Relaxed crystal structures

BiSbIBr (C2/m), relaxed in r2SCAN+rVV10:
{"group": "C2/m", "cell": {"a": 13.904, "b": 4.225, "c": 10.541, "beta": 105.68}, "sites": [["Sb", "4i", 0.1786, 0, 0.9928], ["Bi", "4i", 0.1931, 0, 0.2804], ["I", "4i", 0.1397, 0, 0.6203], ["Br", "4i", 0.4553, 0, 0.7857]]}

ThCoBi (F-43m), relaxed in r2SCAN+rVV10:
{"group": "F-43m", "cell": {"a": 6.571}, "sites": [["Th", "4a", 0, 0, 0], ["Bi", "4b", 0.5, 0.5, 0.5], ["Co", "4c", 0.25, 0.25, 0.25]]}

BiCl (C2/m), relaxed in r2SCAN+rVV10:
{"group": "C2/m", "cell": {"a": 12.754, "b": 4.16, "c": 9.964, "beta": 109.33}, "sites": [["Bi", "4i", 0.1637, 0, 0.9921], ["Bi", "4i", 0.2213, 0, 0.3144], ["Cl", "4i", 0.127, 0, 0.634], ["Cl", "4i", 0.432, 0, 0.733]]}

BiCl (C2/m), relaxed in r2SCAN+D4:
{"group": "C2/m", "cell": {"a": 12.892, "b": 4.166, "c": 10.049, "beta": 109.4}, "sites": [["Bi", "4i", 0.1648, 0, 0.9927], ["Bi", "4i", 0.2215, 0, 0.3125], ["Cl", "4i", 0.1283, 0, 0.6347], ["Cl", "4i", 0.4302, 0, 0.7349]]}

BiCl (C2/m), relaxed in r2SCAN+D4:
{"group": "C2/m", "cell": {"a": 12.666, "b": 4.17, "c": 10.654, "beta": 114.59}, "sites": [["Bi", "4i", 0.3324, 0, 0.9941], ["Bi", "4i", 0.4702, 0, 0.3064], ["Cl", "4i", 0.1512, 0, 0.6388], ["Cl", "4i", 0.9109, 0, 0.7498]]}
